Relaxed surfaces of Pb2Sc14N10S3 (P-6m2)

Miller indices refer to the conventional cell with roughly a = 3.3 Å, c = 43.8 Å. A slab's termination, or an adsorbate's site, needn't be the most stable one. Unless it was free, the lattice is the bulk crystal's, which may come from another functional.

A (0001) slab (10 N, 2 Pb, 3 S and 14 Sc atoms), relaxed in r2SCAN:
29
Lattice="3.2808 0 0 -1.6404 2.8413 0 0 0 55.5102" pbc="T T F"
Pb 0 0 7.291
Sc 0 1.894 10.013
N 1.64 0.947 11.126
Sc 0 0 12.508
N 0 1.894 13.749
Sc 1.64 0.947 14.99
N 0 0 16.375
Sc 0 1.894 17.48
S 1.64 0.947 19.27
Sc 0 1.894 21.058
N 0 0 22.185
Sc 1.64 0.947 23.512
N 0 1.894 24.841
Sc 0 0 25.968
S 1.64 0.947 27.755
Sc 0 0 29.542
N 0 1.894 30.669
Sc 1.64 0.947 31.998
N 0 0 33.325
Sc 0 1.894 34.452
S 1.64 0.947 36.241
Sc 0 1.894 38.03
N 0 0 39.135
Sc 1.64 0.947 40.52
N 0 1.894 41.761
Sc 0 0 43.002
N 1.64 0.947 44.384
Sc 0 1.894 45.497
Pb 0 0 48.219

A (10-10) slab (40 N, 8 Pb, 12 S and 56 Sc atoms), relaxed in r2SCAN with the first 73 atoms held:
116
Lattice="3.2808 0 0 0 43.8261 0 0 0 31.0005" pbc="T T F"
N 1.64 5.285 12.185
Sc 1.64 9.144 12.185
Sc 1.64 17.67 12.185
S 1.64 21.913 12.185
Sc 1.64 26.156 12.185
Sc 1.64 34.682 12.185
N 1.64 38.541 12.185
Pb 0 1.608 13.133
Sc 0 6.672 13.133
N 0 10.54 13.133
N 0 16.343 13.133
Sc 0 20.125 13.133
Sc 0 23.701 13.133
N 0 27.483 13.133
N 0 33.286 13.133
Sc 0 37.154 13.133
Pb 0 42.218 13.133
Sc 1.64 4.189 14.08
N 1.64 7.914 14.08
Sc 1.64 11.635 14.08
Sc 1.64 15.217 14.08
N 1.64 19 14.08
N 1.64 24.827 14.08
Sc 1.64 28.609 14.08
Sc 1.64 32.191 14.08
N 1.64 35.912 14.08
Sc 1.64 39.637 14.08
N 0 5.285 15.027
Sc 0 9.144 15.027
S 0 13.429 15.027
Sc 0 17.67 15.027
S 0 21.913 15.027
Sc 0 26.156 15.027
S 0 30.397 15.027
Sc 0 34.682 15.027
N 0 38.541 15.027
Pb 1.64 1.608 15.974
Sc 1.64 6.672 15.974
N 1.64 10.54 15.974
N 1.64 16.343 15.974
Sc 1.64 20.125 15.974
Sc 1.64 23.701 15.974
N 1.64 27.483 15.974
N 1.64 33.286 15.974
Sc 1.64 37.154 15.974
Pb 1.64 42.218 15.974
Sc 0 4.189 16.921
N 0 7.914 16.921
Sc 0 11.635 16.921
Sc 0 15.217 16.921
N 0 19 16.921
N 0 24.827 16.921
Sc 0 28.609 16.921
Sc 0 32.191 16.921
N 0 35.912 16.921
Sc 0 39.637 16.921
N 1.64 5.285 17.868
Sc 1.64 9.144 17.868
S 1.64 13.429 17.868
Sc 1.64 17.67 17.868
S 1.64 21.913 17.868
Sc 1.64 26.156 17.868
S 1.64 30.397 17.868
Sc 1.64 34.682 17.868
N 1.64 38.541 17.868
Sc 0 6.672 18.815
N 0 10.54 18.815
N 0 16.343 18.815
Sc 0 20.125 18.815
Sc 0 23.701 18.815
N 0 27.483 18.815
N 0 33.286 18.815
Sc 0 37.154 18.815
Pb 0 1.804 7.109
Pb 0 42.022 7.109
Sc 1.64 4.345 8.496
Sc 1.64 39.481 8.496
S 0 21.913 9.141
N 0 5.343 9.416
N 0 38.483 9.416
Pb 1.64 1.622 9.979
Pb 1.64 42.204 9.979
Sc 1.64 20.223 10.33
Sc 1.64 23.603 10.33
Sc 1.64 6.636 10.485
Sc 1.64 37.19 10.485
Sc 0 4.112 11.247
N 0 19.05 11.214
N 0 24.776 11.214
Sc 0 39.714 11.247
N 0 7.91 11.308
N 0 35.916 11.308
N 1.64 7.938 19.73
Sc 1.64 11.676 19.73
Sc 1.64 15.19 19.725
N 1.64 18.962 19.709
N 1.64 24.864 19.709
Sc 1.64 28.636 19.725
Sc 1.64 32.15 19.73
N 1.64 35.888 19.73
Sc 0 9.222 20.556
Sc 0 17.628 20.559
Sc 0 26.198 20.559
Sc 0 34.604 20.556
S 0 13.435 20.717
S 0 30.391 20.717
N 1.64 10.622 21.633
N 1.64 16.263 21.625
N 1.64 27.563 21.625
N 1.64 33.204 21.633
Sc 0 11.735 22.542
Sc 0 15.141 22.535
Sc 0 28.685 22.535
Sc 0 32.091 22.542
S 1.64 13.441 23.733
S 1.64 30.385 23.733
